Relaxed structures: Pnma Li3PO4(100) on P42/mmc PtS(110)

1 cell of Li3PO4(100) on 1 of PtS(110), with [001] along [1-10]; the film is strained by +0.9% and +0.8% in the plane and −0.7% along its normal. The learned potential PET-MAD placed the film on the substrate, for up to three pairs of terminations. DFT then relaxed up to 6 Å on each side of the interface, with the rest of the substrate held and the rest of the film rigid, and the same atoms of each slab alone.

The interface (24 Li, 32 O, 8 P, 18 Pt and 18 S atoms), relaxed in r2SCAN+rVV10:
100
Lattice="4.9164 0 0 0 6.1213 0 0 0 56" pbc="T T F"
S 4.713 1.291 7.644
Pt 3.301 5.683 7.576
S 0.184 4.382 7.653
Pt 3.748 2.947 8.906
Pt 1.136 6.05 9.012
S 2.417 1.513 10.183
S 2.509 4.539 10.201
Pt 1.247 3.052 11.43
Pt 3.706 6.115 11.388
S 0 1.53 12.633
S 0 4.591 12.633
Pt 1.229 0 13.862
Pt 3.687 3.061 13.862
S 2.458 1.53 15.091
S 2.458 4.591 15.091
Pt 3.687 0 16.32
Pt 1.229 3.061 16.32
S 0 1.53 17.549
S 0 4.591 17.549
Pt 1.229 0 18.778
Pt 3.687 3.061 18.778
S 2.458 1.53 20.007
S 2.458 4.591 20.007
Pt 3.687 0 21.236
Pt 1.229 3.061 21.236
S 0 1.53 22.466
S 0 4.591 22.466
Pt 1.228 -0.001 23.693
Pt 3.678 3.06 23.681
S 2.45 1.531 24.913
S 2.448 4.587 24.912
Pt 1.171 3.059 26.112
Pt 3.71 6.119 26.131
S 4.849 1.56 27.357
S 4.85 4.557 27.358
Pt 3.472 3.058 28.287
O 2.561 1.273 29.694
Li 0.626 1.481 29.685
Li 0.624 4.588 29.689
O 2.559 4.801 29.692
P 3.079 6.098 30.386
O 4.621 6.095 30.425
Li 2.524 3.033 30.703
O 0.595 3.034 30.878
O 2.541 6.094 31.841
Li 0.561 6.094 32.154
P 0.065 3.033 32.323
O 3.433 3.034 32.341
O 0.569 1.762 33.045
O 0.569 4.304 33.044
Li 2.538 1.495 33.075
Li 2.539 4.572 33.075
O 3.015 1.244 34.934
Li 0.071 1.484 34.869
Li 0.071 4.581 34.867
O 3.019 4.825 34.934
O 0.965 6.092 35.64
P 2.509 6.094 35.657
Li 3.031 3.034 35.77
O 0.123 3.033 36.02
O 3.016 6.094 37.11
Li 0.109 6.093 37.36
P 0.63 3.033 37.473
O 2.175 3.034 37.491
O 0.124 1.762 38.196
O 0.121 4.302 38.196
Li 3.069 1.521 38.261
Li 3.068 4.546 38.263
Li 0.61 1.487 40.035
Li 0.61 4.579 40.032
O 2.58 1.243 40.101
O 2.581 4.824 40.099
P 3.089 6.094 40.823
O 4.633 6.094 40.805
Li 2.567 3.033 40.936
O 0.558 3.033 41.187
O 2.582 6.093 42.276
Li 0.573 6.094 42.525
P 0.051 3.033 42.639
O 3.423 3.033 42.657
Li 2.53 1.52 43.427
O 0.56 1.764 43.363
O 0.558 4.304 43.361
Li 2.529 4.545 43.429
Li 0.072 1.487 45.198
Li 0.072 4.576 45.197
O 3.021 1.237 45.258
O 3.024 4.831 45.259
O 0.957 6.092 45.949
Li 3.015 3.033 46.044
P 2.498 6.094 45.974
O 0.14 3.031 46.312
O 2.985 6.095 47.442
Li 0.179 6.093 47.727
P 0.619 3.033 47.79
O 2.178 3.035 47.8
Li 3.151 1.573 48.4
Li 3.148 4.495 48.404
O 0.114 1.759 48.484
O 0.11 4.306 48.483

The strained slab of Pnma Li3PO4(100) alone (24 Li, 32 O and 8 P atoms), relaxed in r2SCAN+rVV10:
64
Lattice="4.9164 0 0 0 6.1213 0 0 0 32" pbc="T T F"
O 2.545 1.241 6.657
Li 0.671 1.436 6.718
Li 0.672 4.624 6.72
O 2.546 4.819 6.657
P 3.06 6.091 7.347
O 4.621 6.091 7.329
Li 2.634 3.03 7.402
O 0.5 3.03 7.689
O 2.592 6.091 8.829
Li 0.546 6.091 9.084
P 0.02 3.03 9.161
O 3.393 3.03 9.191
Li 2.515 1.515 9.942
O 0.546 1.768 9.877
O 0.547 4.293 9.877
Li 2.516 4.546 9.942
Li 0.054 1.483 11.72
Li 0.055 4.579 11.719
O 2.998 1.242 11.786
O 3.002 4.823 11.785
O 0.948 6.091 12.491
P 2.493 6.092 12.509
Li 3.014 3.032 12.622
O 0.107 3.031 12.872
O 2.999 6.092 13.961
Li 0.092 6.091 14.211
P 0.613 3.031 14.324
O 2.158 3.033 14.342
O 0.107 1.76 15.047
O 0.104 4.301 15.048
Li 3.052 1.519 15.113
Li 3.051 4.544 15.114
Li 0.593 1.485 16.886
Li 0.593 4.577 16.884
O 2.563 1.241 16.952
O 2.564 4.822 16.95
P 3.072 6.092 17.674
O 4.617 6.092 17.656
Li 2.55 3.032 17.788
O 0.541 3.031 18.038
O 2.565 6.091 19.127
Li 0.556 6.093 19.376
P 0.034 3.032 19.491
O 3.406 3.031 19.508
O 0.543 1.762 20.215
O 0.541 4.303 20.212
Li 2.513 1.519 20.278
Li 2.512 4.543 20.281
Li 0.055 1.486 22.049
Li 0.055 4.574 22.048
O 3.004 1.235 22.11
O 3.007 4.829 22.11
O 0.94 6.09 22.8
P 2.481 6.092 22.825
Li 2.999 3.032 22.896
O 0.123 3.029 23.163
O 2.968 6.093 24.294
P 0.603 3.031 24.642
Li 0.163 6.091 24.578
O 2.161 3.033 24.651
Li 3.134 1.571 25.251
O 0.097 1.758 25.336
O 0.093 4.304 25.334
Li 3.131 4.494 25.256
